Relaxed structures: Cmcm TiSi2(010) on Pm-3n Nb3Te(100)

9 cells of TiSi2(010) on 4 of Nb3Te(100), with [001] along [010]; the film is strained by −0.6% and −1.7% in the plane and +0.6% along its normal. The learned potential PET-MAD placed the film on the substrate, for up to three pairs of terminations. DFT then relaxed up to 6 Å on each side of the interface, with the rest of the substrate held and the rest of the film rigid, and the same atoms of each slab alone.

The interface (60 Nb, 72 Si, 20 Te and 36 Ti atoms), relaxed in r2SCAN+rVV10:
188
Lattice="10.5071 0 0 0 10.5071 0 0 0 40.32" pbc="T T F"
Te 2.629 2.62 7.403
Te 7.883 2.62 7.403
Te 2.629 7.873 7.403
Te 7.883 7.873 7.403
Nb 1.25 5.246 7.78
Nb 6.503 5.246 7.78
Nb 4.002 5.251 7.782
Nb 9.255 5.251 7.782
Nb 1.25 10.499 7.78
Nb 4.002 10.504 7.782
Nb 6.503 10.499 7.78
Nb 9.255 10.504 7.782
Nb 0.003 2.622 8.775
Nb 5.257 2.622 8.775
Nb 0.003 7.875 8.775
Nb 5.257 7.875 8.775
Nb 2.627 1.316 10.162
Nb 7.881 1.316 10.162
Nb 2.627 3.936 10.16
Nb 7.88 3.936 10.16
Nb 2.627 6.57 10.162
Nb 7.881 6.57 10.162
Nb 2.627 9.189 10.16
Nb 7.88 9.189 10.16
Te 0.001 0 10.29
Te 5.255 0 10.29
Te 0.001 5.253 10.29
Te 5.255 5.253 10.29
Nb 0 2.625 11.472
Nb 5.253 2.625 11.472
Nb 0 7.879 11.472
Nb 5.253 7.879 11.472
Nb 1.313 0 12.819
Nb 3.94 0 12.819
Nb 6.567 0 12.819
Nb 9.194 0 12.819
Te 2.627 2.627 12.819
Te 7.88 2.627 12.819
Nb 1.313 5.253 12.819
Nb 3.94 5.253 12.819
Nb 6.567 5.253 12.819
Nb 9.194 5.253 12.819
Te 2.627 7.88 12.819
Te 7.88 7.88 12.819
Nb 0.011 2.632 14.123
Nb 5.243 2.654 14.124
Nb 0.013 7.872 14.123
Nb 5.24 7.85 14.124
Nb 2.62 1.33 15.442
Nb 7.884 1.308 15.363
Nb 7.879 3.947 15.434
Nb 7.879 6.553 15.434
Nb 2.62 9.171 15.441
Nb 7.883 9.191 15.368
Te 0.001 10.503 15.441
Te 5.218 10.504 15.368
Nb 2.627 3.942 15.503
Te 0.021 5.251 15.501
Te 5.24 5.251 15.519
Nb 2.627 6.558 15.503
Nb 0.026 2.644 16.748
Nb 0.023 7.856 16.748
Nb 5.223 2.649 16.768
Nb 5.226 7.852 16.768
Te 7.896 2.571 17.901
Te 7.895 7.922 17.908
Nb 6.558 10.504 17.854
Nb 1.309 10.503 18.021
Nb 3.978 10.503 17.954
Te 2.626 2.6 18.127
Nb 9.214 5.243 18.135
Te 2.625 7.898 18.125
Nb 9.202 10.503 18.061
Nb 6.571 5.243 18.211
Nb 1.254 5.247 18.617
Nb 4.013 5.246 18.621
Nb 5.506 2.344 19.422
Nb 10.338 2.451 19.388
Nb 10.339 8.052 19.387
Nb 5.504 8.156 19.421
Si 7.272 10.503 20.317
Si 0.371 10.505 20.447
Si 4.669 10.504 20.49
Si 7.851 3.455 20.565
Si 7.847 7.059 20.589
Si 4.163 3.628 20.99
Si 4.166 6.87 20.989
Si 1.05 3.644 21.07
Si 1.045 6.858 21.073
Ti 9.599 5.249 21.647
Ti 2.596 1.679 21.669
Ti 6.077 5.248 21.664
Ti 2.598 8.819 21.669
Ti 9.502 1.735 21.82
Ti 9.506 8.769 21.822
Ti 6.089 1.767 21.906
Ti 2.621 5.251 21.919
Ti 6.089 8.734 21.906
Si 0.817 1.741 23.712
Si 9.576 3.515 23.72
Si 7.833 5.249 23.671
Si 9.575 6.985 23.72
Si 0.818 8.76 23.712
Si 2.564 10.504 23.666
Si 4.305 1.746 23.752
Si 7.822 1.753 23.796
Si 2.572 3.475 23.762
Si 6.075 3.527 23.756
Si 0.81 5.25 23.759
Si 4.345 5.25 23.781
Si 2.572 7.026 23.762
Si 6.076 6.972 23.756
Si 7.823 8.748 23.796
Si 4.305 8.754 23.752
Si 6.068 10.504 23.808
Si 9.558 10.505 23.763
Ti 0.815 3.496 25.756
Ti 4.319 3.499 25.778
Ti 7.829 3.511 25.769
Ti 0.815 7.004 25.756
Ti 4.319 7.002 25.778
Ti 7.829 6.99 25.768
Ti 0.822 10.504 25.753
Ti 4.305 10.504 25.775
Ti 7.825 10.504 25.801
Si 2.568 1.748 26.359
Si 6.071 1.748 26.359
Si 9.573 1.748 26.359
Si 2.568 5.251 26.359
Si 6.071 5.251 26.359
Si 9.573 5.251 26.359
Si 2.568 8.753 26.359
Si 6.071 8.753 26.359
Si 9.573 8.753 26.359
Si 0.817 1.746 27.952
Si 4.319 1.746 27.952
Si 7.821 1.746 27.952
Si 0.817 5.248 27.952
Si 4.319 5.248 27.952
Si 7.821 5.248 27.952
Si 0.817 8.751 27.952
Si 4.319 8.751 27.952
Si 7.821 8.751 27.952
Ti 2.568 3.497 28.527
Ti 6.071 3.497 28.527
Ti 9.573 3.497 28.527
Ti 2.568 6.999 28.527
Ti 6.071 6.999 28.527
Ti 9.573 6.999 28.527
Ti 2.568 10.501 28.527
Ti 6.071 10.501 28.527
Ti 9.573 10.501 28.527
Si 2.568 1.748 30.542
Si 6.071 1.748 30.542
Si 9.573 1.748 30.542
Si 0.818 3.499 30.533
Si 4.321 3.499 30.533
Si 7.823 3.499 30.533
Si 2.568 5.25 30.542
Si 6.071 5.25 30.542
Si 9.573 5.25 30.542
Si 0.818 7.002 30.533
Si 4.321 7.002 30.533
Si 7.823 7.002 30.533
Si 2.568 8.753 30.542
Si 6.071 8.753 30.542
Si 9.573 8.753 30.542
Si 0.818 10.504 30.533
Si 4.321 10.504 30.533
Si 7.823 10.504 30.533
Ti 0.816 1.745 32.504
Ti 4.318 1.745 32.504
Ti 7.821 1.745 32.504
Ti 0.816 5.247 32.504
Ti 4.318 5.247 32.504
Ti 7.821 5.247 32.504
Ti 0.816 8.75 32.504
Ti 4.318 8.75 32.504
Ti 7.821 8.75 32.504
Si 2.568 3.496 33.124
Si 6.07 3.496 33.124
Si 9.573 3.496 33.124
Si 2.568 6.998 33.124
Si 6.07 6.998 33.124
Si 9.573 6.998 33.124
Si 2.568 10.5 33.124
Si 6.07 10.5 33.124
Si 9.573 10.5 33.124

The strained slab of Cmcm TiSi2(010) alone (72 Si and 36 Ti atoms), relaxed in r2SCAN+rVV10:
108
Lattice="10.5071 0 0 0 10.5071 0 0 0 25.6" pbc="T T F"
Si 0.859 3.328 6.926
Si 4.362 3.328 6.925
Si 7.864 3.328 6.925
Si 0.859 6.83 6.925
Si 4.362 6.83 6.925
Si 7.864 6.83 6.925
Si 0.859 10.333 6.925
Si 4.362 10.333 6.925
Si 7.864 10.333 6.925
Ti 2.611 1.577 7.427
Ti 6.113 1.577 7.427
Ti 9.615 1.577 7.427
Ti 2.611 5.08 7.427
Ti 6.113 5.079 7.427
Ti 9.615 5.079 7.427
Ti 2.61 8.582 7.427
Ti 6.113 8.582 7.427
Ti 9.615 8.582 7.427
Si 0.859 1.577 9.402
Si 4.362 1.577 9.402
Si 7.864 1.577 9.402
Si 2.61 3.328 9.393
Si 6.113 3.328 9.393
Si 9.615 3.328 9.393
Si 0.859 5.079 9.402
Si 4.362 5.079 9.402
Si 7.864 5.079 9.402
Si 2.61 6.831 9.394
Si 6.113 6.83 9.393
Si 9.615 6.831 9.393
Si 0.859 8.582 9.402
Si 4.362 8.582 9.402
Si 7.864 8.582 9.402
Si 2.61 10.333 9.393
Si 6.113 10.333 9.393
Si 9.615 10.333 9.393
Ti 0.859 3.328 11.401
Ti 4.361 3.328 11.401
Ti 7.864 3.328 11.401
Ti 0.859 6.83 11.401
Ti 4.361 6.83 11.401
Ti 7.864 6.83 11.401
Ti 0.859 10.333 11.401
Ti 4.361 10.333 11.401
Ti 7.864 10.333 11.401
Si 2.61 1.577 12.01
Si 6.112 1.577 12.01
Si 9.615 1.577 12.01
Si 2.61 5.08 12.01
Si 6.112 5.08 12.01
Si 9.615 5.08 12.01
Si 2.61 8.582 12.01
Si 6.112 8.582 12.01
Si 9.615 8.582 12.01
Si 0.858 1.575 13.602
Si 4.361 1.575 13.602
Si 7.863 1.575 13.602
Si 0.858 5.077 13.602
Si 4.361 5.077 13.602
Si 7.863 5.077 13.602
Si 0.858 8.58 13.602
Si 4.361 8.58 13.602
Si 7.863 8.58 13.602
Ti 2.61 3.326 14.178
Ti 6.113 3.326 14.178
Ti 9.615 3.326 14.178
Ti 2.61 6.828 14.178
Ti 6.113 6.828 14.178
Ti 9.615 6.828 14.178
Ti 2.61 10.33 14.178
Ti 6.113 10.33 14.178
Ti 9.615 10.33 14.178
Si 2.61 1.577 16.193
Si 6.112 1.577 16.193
Si 9.615 1.577 16.193
Si 0.86 3.329 16.183
Si 4.362 3.329 16.183
Si 7.865 3.329 16.183
Si 2.61 5.08 16.193
Si 6.112 5.08 16.193
Si 9.615 5.08 16.193
Si 0.86 6.831 16.183
Si 4.362 6.831 16.183
Si 7.865 6.831 16.183
Si 2.61 8.582 16.193
Si 6.112 8.582 16.193
Si 9.615 8.582 16.193
Si 0.86 10.333 16.183
Si 4.362 10.333 16.183
Si 7.865 10.333 16.183
Ti 0.858 1.574 18.154
Ti 4.36 1.574 18.154
Ti 7.862 1.574 18.154
Ti 0.858 5.077 18.154
Ti 4.36 5.077 18.154
Ti 7.862 5.077 18.154
Ti 0.858 8.579 18.154
Ti 4.36 8.579 18.154
Ti 7.862 8.579 18.154
Si 2.61 3.325 18.774
Si 6.112 3.325 18.774
Si 9.614 3.325 18.774
Si 2.61 6.827 18.774
Si 6.112 6.827 18.774
Si 9.614 6.827 18.774
Si 2.61 10.329 18.774
Si 6.112 10.329 18.774
Si 9.614 10.329 18.774

The interface (60 Nb, 72 Si, 20 Te and 36 Ti atoms), relaxed in r2SCAN+rVV10:
188
Lattice="10.5071 0 0 0 10.5071 0 0 0 38.4" pbc="T T F"
Te 2.629 2.62 6.66
Te 7.883 2.62 6.66
Te 2.629 7.873 6.66
Te 7.883 7.873 6.66
Nb 1.25 5.246 7.037
Nb 6.503 5.246 7.037
Nb 4.002 5.251 7.039
Nb 9.255 5.251 7.039
Nb 1.25 10.499 7.037
Nb 4.002 10.504 7.039
Nb 6.503 10.499 7.037
Nb 9.255 10.504 7.039
Nb 0.003 2.622 8.032
Nb 5.257 2.622 8.032
Nb 0.003 7.875 8.032
Nb 5.257 7.875 8.032
Nb 2.627 1.316 9.419
Nb 7.881 1.316 9.419
Nb 2.627 3.936 9.417
Nb 7.88 3.936 9.417
Nb 2.627 6.57 9.419
Nb 7.881 6.57 9.419
Nb 2.627 9.189 9.417
Nb 7.88 9.189 9.417
Te 0.001 0 9.547
Te 5.255 0 9.547
Te 0.001 5.253 9.547
Te 5.255 5.253 9.547
Nb 0 2.625 10.73
Nb 5.253 2.625 10.73
Nb 0 7.879 10.73
Nb 5.253 7.879 10.73
Nb 1.313 0 12.076
Nb 3.94 0 12.076
Nb 6.567 0 12.076
Nb 9.194 0 12.076
Te 2.627 2.627 12.076
Te 7.88 2.627 12.076
Nb 1.313 5.253 12.076
Nb 3.94 5.253 12.076
Nb 6.567 5.253 12.076
Nb 9.194 5.253 12.076
Te 2.627 7.88 12.076
Te 7.88 7.88 12.076
Nb 0 2.599 13.377
Nb 5.253 2.625 13.371
Nb 0 7.907 13.377
Nb 5.253 7.881 13.371
Te 5.254 5.253 14.625
Te 5.254 0 14.674
Nb 2.608 1.322 14.747
Nb 7.899 1.323 14.747
Nb 2.612 3.927 14.686
Nb 7.895 3.927 14.686
Te 0 5.253 14.687
Nb 2.611 6.579 14.685
Nb 7.895 6.579 14.686
Nb 2.608 9.184 14.748
Nb 7.899 9.184 14.748
Te 0 0 14.781
Nb 5.254 2.618 15.929
Nb 5.253 7.889 15.929
Nb 0 2.619 15.988
Nb 0 7.888 15.988
Nb 3.977 5.253 17.149
Nb 6.53 5.253 17.15
Nb 3.921 -0.001 17.293
Nb 6.587 0 17.292
Nb 1.332 5.252 17.264
Nb 9.176 5.253 17.264
Te 2.627 2.617 17.424
Te 7.882 2.618 17.424
Te 2.625 7.889 17.424
Te 7.88 7.889 17.424
Nb 1.254 -0.001 18.114
Nb 9.254 -0.001 18.114
Nb 5.255 2.819 18.476
Nb 0.001 2.938 18.542
Nb 10.505 7.567 18.543
Nb 5.253 7.687 18.477
Si 5.255 -0.001 19.512
Ti 3.557 5.253 20.167
Ti 6.956 5.253 20.168
Ti 3.442 1.698 20.253
Ti 7.07 1.697 20.252
Ti 0.002 5.253 20.313
Ti 3.442 8.808 20.253
Ti 7.069 8.809 20.252
Ti 0.002 1.643 20.537
Ti 0.002 8.863 20.537
Si 1.746 3.495 20.734
Si 8.764 3.495 20.735
Si 1.746 7.011 20.734
Si 8.764 7.011 20.736
Si 1.792 -0.001 20.87
Si 8.719 -0.001 20.87
Si 5.256 3.458 20.918
Si 5.256 7.048 20.919
Si 5.256 1.498 22.167
Si 5.256 9.009 22.167
Si 1.792 5.253 22.344
Si 8.719 5.253 22.345
Si 1.77 1.784 22.446
Si 8.741 1.784 22.446
Si 5.256 5.253 22.396
Si 1.77 8.722 22.445
Si 8.741 8.723 22.446
Ti 3.543 3.474 23.047
Ti 6.968 3.474 23.046
Ti 3.543 7.032 23.047
Ti 6.968 7.032 23.047
Ti 0.002 0 23.067
Ti 3.462 0 23.117
Ti 7.05 0 23.118
Ti 0.002 3.533 23.059
Ti 0.002 6.973 23.059
Si 5.255 -0.001 25.05
Si 3.515 1.75 25.05
Si 6.997 1.75 25.05
Si 0.002 1.759 25.044
Si 1.763 3.507 25.045
Si 5.256 3.489 25.042
Si 8.749 3.507 25.045
Si 0.002 5.253 25.042
Si 3.511 5.253 25.035
Si 7.001 5.253 25.035
Si 1.763 6.998 25.045
Si 5.255 7.016 25.042
Si 8.749 6.998 25.045
Si 0.002 8.747 25.044
Si 3.515 8.757 25.05
Si 6.997 8.757 25.05
Si 1.758 -0.001 25.068
Si 8.754 -0.001 25.068
Ti 1.754 1.75 27.04
Ti 5.256 1.75 27.04
Ti 8.758 1.75 27.04
Ti 1.754 5.253 27.04
Ti 5.256 5.253 27.04
Ti 8.758 5.253 27.04
Ti 1.754 8.755 27.04
Ti 5.256 8.755 27.04
Ti 8.758 8.755 27.04
Si 0.002 3.5 27.667
Si 3.505 3.5 27.667
Si 7.007 3.5 27.667
Si 0.002 7.002 27.667
Si 3.505 7.002 27.667
Si 7.007 7.002 27.667
Si 0.002 10.505 27.667
Si 3.505 10.505 27.667
Si 7.007 10.505 27.667
Si 0 1.748 29.299
Si 3.503 1.748 29.299
Si 7.005 1.748 29.299
Si 0 5.25 29.299
Si 3.503 5.25 29.299
Si 7.005 5.25 29.299
Si 0 8.753 29.299
Si 3.503 8.753 29.299
Si 7.005 8.753 29.299
Ti 1.751 3.5 29.795
Ti 5.253 3.5 29.795
Ti 8.756 3.5 29.795
Ti 1.751 7.003 29.795
Ti 5.253 7.003 29.795
Ti 8.756 7.003 29.795
Ti 1.751 10.505 29.795
Ti 5.253 10.505 29.795
Ti 8.756 10.505 29.795
Si 1.752 1.747 31.824
Si 5.254 1.747 31.824
Si 8.757 1.747 31.824
Si 0.004 3.5 31.836
Si 3.506 3.5 31.836
Si 7.009 3.5 31.836
Si 1.752 5.249 31.824
Si 5.254 5.249 31.824
Si 8.757 5.249 31.824
Si 0.004 7.002 31.836
Si 3.506 7.002 31.836
Si 7.009 7.002 31.836
Si 1.752 8.752 31.824
Si 5.254 8.752 31.824
Si 8.757 8.752 31.824
Si 0.004 10.505 31.836
Si 3.506 10.505 31.836
Si 7.009 10.505 31.836

The strained slab of Cmcm TiSi2(010) alone (72 Si and 36 Ti atoms), relaxed in r2SCAN+rVV10:
108
Lattice="10.5071 0 0 0 10.5071 0 0 0 25.6" pbc="T T F"
Si 1.756 7.003 6.413
Ti 0.041 1.75 7.049
Ti 7.007 1.751 7.035
Ti 7.006 5.228 7.044
Ti 0.033 5.304 7.016
Ti 3.477 5.303 7.02
Ti 0.032 8.702 7.015
Ti 3.478 8.704 7.018
Ti 7.006 8.778 7.044
Ti 3.467 1.749 7.051
Si 5.234 3.502 7.117
Si 8.781 3.503 7.089
Si 5.235 10.505 7.103
Si 8.78 10.505 7.111
Si 5.26 7.003 7.406
Si 8.755 7.003 7.393
Si 1.754 10.474 7.448
Si 1.754 3.532 7.461
Si 5.214 1.747 8.923
Si 8.802 1.754 8.919
Si 1.754 5.442 8.906
Si 1.754 8.568 8.904
Si 5.274 5.189 8.979
Si 8.741 5.186 8.97
Si 5.276 8.821 8.977
Si 8.74 8.817 8.973
Si 1.753 1.747 9.065
Ti 7.01 0.043 9.716
Ti 0.035 3.532 9.704
Ti 3.474 3.53 9.703
Ti 7.006 3.458 9.717
Ti 3.596 7.005 9.741
Ti 7.008 7.003 9.691
Ti 10.419 7.003 9.741
Ti 0.032 10.475 9.703
Ti 3.474 10.475 9.704
Si 5.252 0.005 11.692
Si 8.764 0.005 11.692
Si 3.5 1.75 11.682
Si 7.008 1.75 11.696
Si 0.008 1.75 11.682
Si 1.754 3.514 11.704
Si 5.252 3.495 11.692
Si 8.763 3.496 11.691
Si 7.008 5.241 11.682
Si 0 5.254 11.693
Si 3.508 5.254 11.692
Si 1.754 7.004 11.691
Si 5.265 7.004 11.71
Si 8.75 7.003 11.71
Si 0 8.753 11.692
Si 3.508 8.753 11.693
Si 7.008 8.766 11.682
Si 1.754 10.492 11.703
Ti 1.754 1.75 13.693
Ti 5.257 1.75 13.693
Ti 8.759 1.75 13.693
Ti 1.754 5.252 13.693
Ti 5.257 5.252 13.693
Ti 8.759 5.252 13.693
Ti 1.754 8.755 13.693
Ti 5.257 8.755 13.693
Ti 8.759 8.755 13.693
Si 0.003 3.5 14.319
Si 3.505 3.5 14.319
Si 7.008 3.5 14.319
Si 0.003 7.002 14.319
Si 3.505 7.002 14.319
Si 7.008 7.002 14.319
Si 0.003 10.504 14.319
Si 3.505 10.504 14.319
Si 7.008 10.504 14.319
Si 0.001 1.748 15.951
Si 3.503 1.748 15.951
Si 7.005 1.748 15.951
Si 0.001 5.25 15.951
Si 3.503 5.25 15.951
Si 7.005 5.25 15.951
Si 0.001 8.753 15.951
Si 3.503 8.753 15.951
Si 7.005 8.753 15.951
Ti 1.752 3.5 16.447
Ti 5.254 3.5 16.447
Ti 8.756 3.5 16.447
Ti 1.752 7.003 16.447
Ti 5.254 7.003 16.447
Ti 8.756 7.003 16.447
Ti 1.752 10.505 16.447
Ti 5.254 10.505 16.447
Ti 8.756 10.505 16.447
Si 1.752 1.747 18.476
Si 5.255 1.747 18.476
Si 8.757 1.747 18.476
Si 0.004 3.5 18.488
Si 3.507 3.5 18.488
Si 7.009 3.5 18.488
Si 1.752 5.249 18.476
Si 5.255 5.249 18.476
Si 8.757 5.249 18.476
Si 0.004 7.002 18.488
Si 3.507 7.002 18.488
Si 7.009 7.002 18.488
Si 1.752 8.752 18.476
Si 5.255 8.752 18.476
Si 8.757 8.752 18.476
Si 0.004 10.504 18.488
Si 3.507 10.504 18.488
Si 7.009 10.504 18.488

The interface (60 Nb, 72 Si, 20 Te and 36 Ti atoms), relaxed in r2SCAN+rVV10:
188
Lattice="10.5071 0 0 0 10.5071 0 0 0 38.4" pbc="T T F"
Te 2.629 2.62 6.716
Te 7.883 2.62 6.716
Te 2.629 7.873 6.716
Te 7.883 7.873 6.716
Nb 1.25 5.246 7.093
Nb 6.503 5.246 7.093
Nb 4.002 5.251 7.095
Nb 9.255 5.251 7.095
Nb 1.25 10.499 7.093
Nb 4.002 10.504 7.095
Nb 6.503 10.499 7.093
Nb 9.255 10.504 7.095
Nb 0.003 2.622 8.088
Nb 5.257 2.622 8.088
Nb 0.003 7.875 8.088
Nb 5.257 7.875 8.088
Nb 2.627 1.316 9.475
Nb 7.881 1.316 9.475
Nb 2.627 3.936 9.473
Nb 7.88 3.936 9.473
Nb 2.627 6.57 9.475
Nb 7.881 6.57 9.475
Nb 2.627 9.189 9.473
Nb 7.88 9.189 9.473
Te 0.001 0 9.602
Te 5.255 0 9.602
Te 0.001 5.253 9.602
Te 5.255 5.253 9.602
Nb 0 2.625 10.786
Nb 5.253 2.625 10.786
Nb 0 7.879 10.786
Nb 5.253 7.879 10.786
Nb 1.313 0 12.132
Nb 3.94 0 12.132
Nb 6.567 0 12.132
Nb 9.194 0 12.132
Te 2.627 2.627 12.132
Te 7.88 2.627 12.132
Nb 1.313 5.253 12.132
Nb 3.94 5.253 12.132
Nb 6.567 5.253 12.132
Nb 9.194 5.253 12.132
Te 2.627 7.88 12.132
Te 7.88 7.88 12.132
Nb 0.001 2.627 13.417
Nb 5.253 2.626 13.44
Nb 5.258 7.881 13.425
Nb 10.504 7.879 13.405
Nb 7.87 1.307 14.735
Nb 7.871 3.944 14.736
Nb 2.627 6.559 14.732
Nb 7.877 6.559 14.747
Nb 2.627 9.2 14.733
Nb 7.876 9.2 14.748
Te 5.255 0.002 14.817
Te 10.504 0.009 14.762
Nb 2.637 1.308 14.752
Nb 2.637 3.944 14.752
Te 10.504 5.244 14.763
Te 5.255 5.251 14.814
Nb 10.491 7.88 15.947
Nb 10.496 2.626 16.033
Nb 5.234 7.879 16.041
Nb 5.247 2.626 16.065
Te 2.672 2.626 17.314
Te 7.821 2.624 17.274
Te 2.542 7.88 17.281
Te 7.913 7.878 17.31
Nb 1.294 0.054 17.416
Nb 9.208 0.054 17.437
Nb 1.297 5.198 17.416
Nb 9.209 5.195 17.438
Nb 3.96 5.338 17.519
Nb 3.959 10.418 17.524
Nb 6.548 5.325 17.582
Nb 6.548 10.431 17.585
Nb 10.495 2.626 18.56
Nb 5.245 7.879 18.607
Nb 10.457 7.873 18.558
Nb 5.194 2.621 18.812
Si 8.6 0.838 20.036
Si 8.6 4.399 20.037
Si 5.143 0.554 20.117
Si 5.139 4.686 20.117
Si 3.319 6.18 20.104
Si 3.331 9.558 20.119
Si 1.63 0.941 20.18
Si 1.623 4.29 20.197
Si 10.399 5.984 20.196
Si 10.401 9.761 20.197
Si 6.885 6.275 20.267
Si 6.885 9.47 20.273
Si 3.291 2.618 20.498
Si 7.063 2.62 20.495
Si 1.605 7.871 20.488
Si 8.747 7.872 20.482
Si 10.394 2.613 20.94
Si 5.022 7.868 20.946
Ti 5.168 2.618 22.341
Ti 1.66 6.091 22.369
Ti 8.633 6.102 22.359
Ti 1.662 9.65 22.369
Ti 8.633 9.64 22.361
Ti 8.591 2.616 22.548
Ti 5.151 6.033 22.463
Ti 5.15 9.707 22.462
Ti 1.699 2.616 22.57
Si 10.402 7.87 22.884
Si 3.411 0.88 22.999
Si 6.891 0.873 23.014
Si 10.399 0.86 23.02
Si 3.411 4.355 22.998
Si 6.891 4.361 23.013
Si 10.398 4.373 23.018
Si 3.409 7.869 23.031
Si 6.879 7.871 23.015
Si 1.649 0.846 24.622
Si 8.647 0.846 24.632
Si 5.145 0.869 24.626
Si 1.649 4.388 24.622
Si 5.145 4.364 24.625
Si 8.647 4.387 24.632
Si 1.619 7.87 24.563
Si 5.149 7.87 24.646
Si 8.673 7.87 24.551
Ti 3.396 2.617 25.198
Ti 6.898 2.617 25.198
Ti 10.401 2.617 25.198
Ti 3.396 6.119 25.198
Ti 6.898 6.119 25.198
Ti 10.401 6.119 25.198
Ti 3.396 9.621 25.198
Ti 6.898 9.621 25.198
Ti 10.401 9.621 25.198
Si 3.395 0.867 27.185
Si 6.898 0.867 27.185
Si 10.4 0.867 27.185
Si 1.645 2.618 27.189
Si 5.147 2.618 27.189
Si 8.65 2.618 27.189
Si 3.395 4.37 27.185
Si 6.898 4.37 27.185
Si 10.4 4.37 27.185
Si 1.645 6.12 27.189
Si 5.147 6.12 27.189
Si 8.65 6.12 27.189
Si 3.395 7.872 27.185
Si 6.898 7.872 27.185
Si 10.4 7.872 27.185
Si 1.645 9.623 27.189
Si 5.147 9.623 27.189
Si 8.65 9.623 27.189
Ti 1.645 0.864 29.142
Ti 5.147 0.864 29.142
Ti 8.65 0.864 29.142
Ti 1.645 4.366 29.142
Ti 5.147 4.366 29.142
Ti 8.65 4.366 29.142
Ti 1.645 7.869 29.142
Ti 5.147 7.869 29.142
Ti 8.65 7.869 29.142
Si 3.396 2.615 29.854
Si 6.899 2.615 29.854
Si 10.401 2.615 29.854
Si 3.396 6.117 29.854
Si 6.899 6.117 29.854
Si 10.401 6.117 29.854
Si 3.396 9.62 29.854
Si 6.899 9.62 29.854
Si 10.401 9.62 29.854
Si 1.644 2.615 31.615
Si 5.147 2.615 31.615
Si 8.649 2.615 31.615
Si 1.644 6.117 31.615
Si 5.147 6.117 31.615
Si 8.649 6.117 31.615
Si 1.644 9.62 31.615
Si 5.147 9.62 31.615
Si 8.649 9.62 31.615
Ti 3.395 0.864 31.773
Ti 6.898 0.864 31.773
Ti 10.4 0.864 31.773
Ti 3.395 4.366 31.773
Ti 6.898 4.366 31.773
Ti 10.4 4.366 31.773
Ti 3.395 7.868 31.773
Ti 6.898 7.868 31.773
Ti 10.4 7.868 31.773

The strained slab of Cmcm TiSi2(010) alone (72 Si and 36 Ti atoms), relaxed in r2SCAN+rVV10:
108
Lattice="10.5071 0 0 0 10.5071 0 0 0 25.6" pbc="T T F"
Si 1.652 0.864 7.023
Si 5.152 0.864 7.023
Si 8.656 0.864 7.023
Si 3.402 2.617 7.036
Si 6.904 2.617 7.038
Si 10.408 2.616 7.037
Si 1.652 4.367 7.022
Si 5.152 4.367 7.022
Si 8.656 4.367 7.022
Si 3.402 6.118 7.037
Si 6.904 6.118 7.038
Si 10.408 6.118 7.038
Si 1.652 7.868 7.023
Si 5.152 7.869 7.023
Si 8.656 7.869 7.022
Si 3.402 9.619 7.037
Si 6.904 9.619 7.037
Si 10.408 9.619 7.037
Ti 1.651 2.615 9.154
Ti 5.153 2.615 9.154
Ti 8.656 2.615 9.154
Ti 1.651 6.118 9.155
Ti 5.153 6.118 9.154
Ti 8.656 6.118 9.154
Ti 1.651 9.62 9.154
Ti 5.153 9.62 9.154
Ti 8.656 9.62 9.154
Si 3.402 0.864 9.616
Si 6.905 0.864 9.616
Si 10.407 0.864 9.616
Si 3.402 4.367 9.615
Si 6.905 4.367 9.616
Si 10.407 4.367 9.616
Si 3.402 7.869 9.616
Si 6.905 7.869 9.616
Si 10.407 7.869 9.616
Si 1.651 0.864 11.27
Si 5.154 0.864 11.27
Si 8.656 0.864 11.27
Si 1.651 4.367 11.269
Si 5.153 4.367 11.269
Si 8.656 4.367 11.27
Si 1.651 7.869 11.27
Si 5.154 7.869 11.27
Si 8.656 7.869 11.27
Ti 3.402 2.615 11.909
Ti 6.905 2.615 11.909
Ti 10.407 2.615 11.909
Ti 3.402 6.118 11.909
Ti 6.905 6.118 11.909
Ti 10.407 6.118 11.909
Ti 3.402 9.62 11.909
Ti 6.905 9.62 11.909
Ti 10.407 9.62 11.909
Si 3.402 0.866 13.896
Si 6.904 0.866 13.896
Si 10.406 0.866 13.896
Si 1.651 2.617 13.899
Si 5.154 2.617 13.899
Si 8.656 2.617 13.899
Si 3.402 4.369 13.896
Si 6.904 4.369 13.896
Si 10.406 4.369 13.896
Si 1.651 6.119 13.899
Si 5.154 6.119 13.899
Si 8.656 6.119 13.899
Si 3.402 7.871 13.896
Si 6.904 7.871 13.896
Si 10.406 7.871 13.896
Si 1.651 9.621 13.899
Si 5.154 9.621 13.899
Si 8.656 9.621 13.899
Ti 1.652 0.863 15.853
Ti 5.154 0.863 15.853
Ti 8.656 0.863 15.853
Ti 1.652 4.365 15.853
Ti 5.154 4.365 15.853
Ti 8.656 4.365 15.853
Ti 1.652 7.868 15.853
Ti 5.154 7.868 15.853
Ti 8.656 7.868 15.853
Si 3.403 2.614 16.564
Si 6.905 2.614 16.564
Si 10.407 2.614 16.564
Si 3.403 6.116 16.564
Si 6.905 6.116 16.564
Si 10.407 6.116 16.564
Si 3.403 9.619 16.564
Si 6.905 9.619 16.564
Si 10.407 9.619 16.564
Si 1.651 2.614 18.326
Si 5.153 2.614 18.326
Si 8.656 2.614 18.326
Si 1.651 6.116 18.326
Si 5.153 6.116 18.326
Si 8.656 6.116 18.326
Si 1.651 9.618 18.326
Si 5.153 9.618 18.326
Si 8.656 9.618 18.326
Ti 3.402 0.862 18.483
Ti 6.904 0.862 18.483
Ti 10.407 0.862 18.483
Ti 3.402 4.365 18.483
Ti 6.904 4.365 18.483
Ti 10.407 4.365 18.483
Ti 3.402 7.867 18.483
Ti 6.904 7.867 18.483
Ti 10.407 7.867 18.483
